Relaxed surfaces of SiFe2Ni (F-43m)

Miller indices refer to the conventional cell with roughly a = 5.6 Å. A slab's termination, or an adsorbate's site, needn't be the most stable one. Unless it was free, the lattice is the bulk crystal's, which may come from another functional.

A (110) slab (8 Fe, 4 Ni and 4 Si atoms, net moment 20.5 μB), relaxed in RPBE:
16
Lattice="4.0306 0 0 0 5.7001 0 0 0 20.1859" pbc="T T F"
Fe 0 2.867 7.008
Fe 2.015 1.367 7.121
Si 0 5.688 7.084
Ni 2.015 4.308 7.153
Fe 2.015 0.009 9.107
Ni 0 1.438 9.087
Si 2.015 2.852 9.055
Fe 0 4.273 9.081
Si 0 0.002 11.13
Fe 2.015 1.423 11.105
Fe 0 2.859 11.079
Ni 2.015 4.288 11.099
Ni 0 1.458 13.033
Si 2.015 2.838 13.102
Fe 0 4.217 13.065
Fe 2.015 0.017 13.178

A (110) slab with C added as an adsorbate (1 C, 16 Fe, 8 Ni and 8 Si atoms, net moment 38.1 μB), relaxed in RPBE with the first 16 atoms held:
33
Lattice="4.0306 5.7001 0 -4.0306 5.7001 0 0 0 20.1859" pbc="T T F"
Fe 0 2.867 5.758
Si 0 5.688 5.834
Fe 0 8.567 5.758
Si 0 11.388 5.834
Ni -2.015 4.308 5.903
Ni 2.015 4.308 5.903
Fe -2.015 7.067 5.871
Fe 2.015 7.067 5.871
Ni 0 1.438 7.837
Si -2.015 2.852 7.805
Si 2.015 2.852 7.805
Fe 0 4.273 7.831
Ni 0 7.138 7.837
Fe 0 9.973 7.831
Fe -2.015 5.709 7.857
Fe 2.015 5.709 7.857
Si 0 0.039 9.83
Fe 0 2.867 9.794
Si 0 5.711 9.813
Fe -2.014 7.136 9.821
Fe 2.014 7.136 9.821
Ni -2.032 4.31 9.871
Ni 2.032 4.31 9.871
Fe 0 8.487 10.007
Ni 0 1.46 11.731
Fe 0 4.251 11.725
Si -1.963 2.906 11.841
Si 1.963 2.906 11.841
Fe 0 10.177 11.827
Fe -1.825 5.91 11.935
Fe 1.825 5.91 11.935
Ni 0 7.712 12.438
C 0 5.863 12.588

A (110) slab with O added as an adsorbate (16 Fe, 8 Ni, 1 O and 8 Si atoms, net moment 40.2 μB), relaxed in RPBE with the first 16 atoms held:
33
Lattice="4.0306 5.7001 0 -4.0306 5.7001 0 0 0 20.1859" pbc="T T F"
Fe 0 2.867 5.758
Si 0 5.688 5.834
Fe 0 8.567 5.758
Si 0 11.388 5.834
Ni -2.015 4.308 5.903
Ni 2.015 4.308 5.903
Fe -2.015 7.067 5.871
Fe 2.015 7.067 5.871
Ni 0 1.438 7.837
Si -2.015 2.852 7.805
Si 2.015 2.852 7.805
Fe 0 4.273 7.831
Ni 0 7.138 7.837
Fe 0 9.973 7.831
Fe -2.015 5.709 7.857
Fe 2.015 5.709 7.857
Si 0 0.017 9.844
Fe 0 2.837 9.828
Si 0 5.69 9.825
Ni -2.007 4.307 9.855
Ni 2.007 4.307 9.855
Fe -1.992 7.106 9.878
Fe 1.992 7.106 9.878
Fe 0 8.559 9.858
Ni 0 1.398 11.765
Si -1.988 2.886 11.818
Si 1.988 2.886 11.818
Fe 0 4.158 11.836
Fe 0 10.054 11.78
Fe -1.907 5.74 12.025
Fe 1.907 5.74 12.025
Ni 0 7.445 11.974
O 0 5.719 12.91

A (110) slab with O added as an adsorbate (16 Fe, 8 Ni, 1 O and 8 Si atoms, net moment 40.9 μB), relaxed in RPBE with the first 16 atoms held:
33
Lattice="4.0306 5.7001 0 -4.0306 5.7001 0 0 0 20.1859" pbc="T T F"
Fe 0 2.867 5.758
Si 0 5.688 5.834
Fe 0 8.567 5.758
Si 0 11.388 5.834
Ni -2.015 4.308 5.903
Ni 2.015 4.308 5.903
Fe -2.015 7.067 5.871
Fe 2.015 7.067 5.871
Ni 0 1.438 7.837
Si -2.015 2.852 7.805
Si 2.015 2.852 7.805
Fe 0 4.273 7.831
Ni 0 7.138 7.837
Fe 0 9.973 7.831
Fe -2.015 5.709 7.857
Fe 2.015 5.709 7.857
Fe -0.007 2.873 9.849
Ni -2.017 4.272 9.843
Ni 2.015 4.295 9.849
Fe -2.017 7.12 9.848
Fe 2.014 7.115 9.844
Fe 0.005 8.573 9.849
Si -4.02 5.696 9.863
Si -0.012 5.695 9.862
Ni 0.008 1.437 11.772
Si 2.014 2.847 11.823
Fe -0.007 4.235 11.848
Ni -0.012 7.135 11.772
Fe 0.003 9.935 11.849
Fe 2.013 5.695 11.919
Fe -2.018 5.782 11.941
Si 2.013 8.327 11.906
O -2.025 4.048 12.889

A (110) slab (16 Fe, 8 Ni and 8 Si atoms, net moment 40.4 μB), relaxed in RPBE with the first 16 atoms held:
32
Lattice="4.0306 5.7001 0 -4.0306 5.7001 0 0 0 20.1859" pbc="T T F"
Fe 0 2.867 5.758
Si 0 5.688 5.834
Fe 0 8.567 5.758
Si 0 11.388 5.834
Ni -2.015 4.308 5.903
Ni 2.015 4.308 5.903
Fe -2.015 7.067 5.871
Fe 2.015 7.067 5.871
Ni 0 1.438 7.837
Si -2.015 2.852 7.805
Si 2.015 2.852 7.805
Fe 0 4.273 7.831
Ni 0 7.138 7.837
Fe 0 9.973 7.831
Fe -2.015 5.709 7.857
Fe 2.015 5.709 7.857
Fe 0 2.858 9.831
Ni 2.015 4.289 9.85
Fe 0 8.558 9.831
Si 0 0.002 9.876
Ni -2.016 4.289 9.85
Si -0.001 5.702 9.876
Fe -2.016 7.122 9.854
Fe 2.015 7.121 9.853
Ni 0 1.449 11.78
Fe -0.002 4.221 11.813
Ni -0.001 7.149 11.78
Si -2.016 8.54 11.846
Si 2.015 8.534 11.846
Fe 0.001 9.922 11.813
Fe -2.016 5.715 11.926
Fe 2.015 5.713 11.925
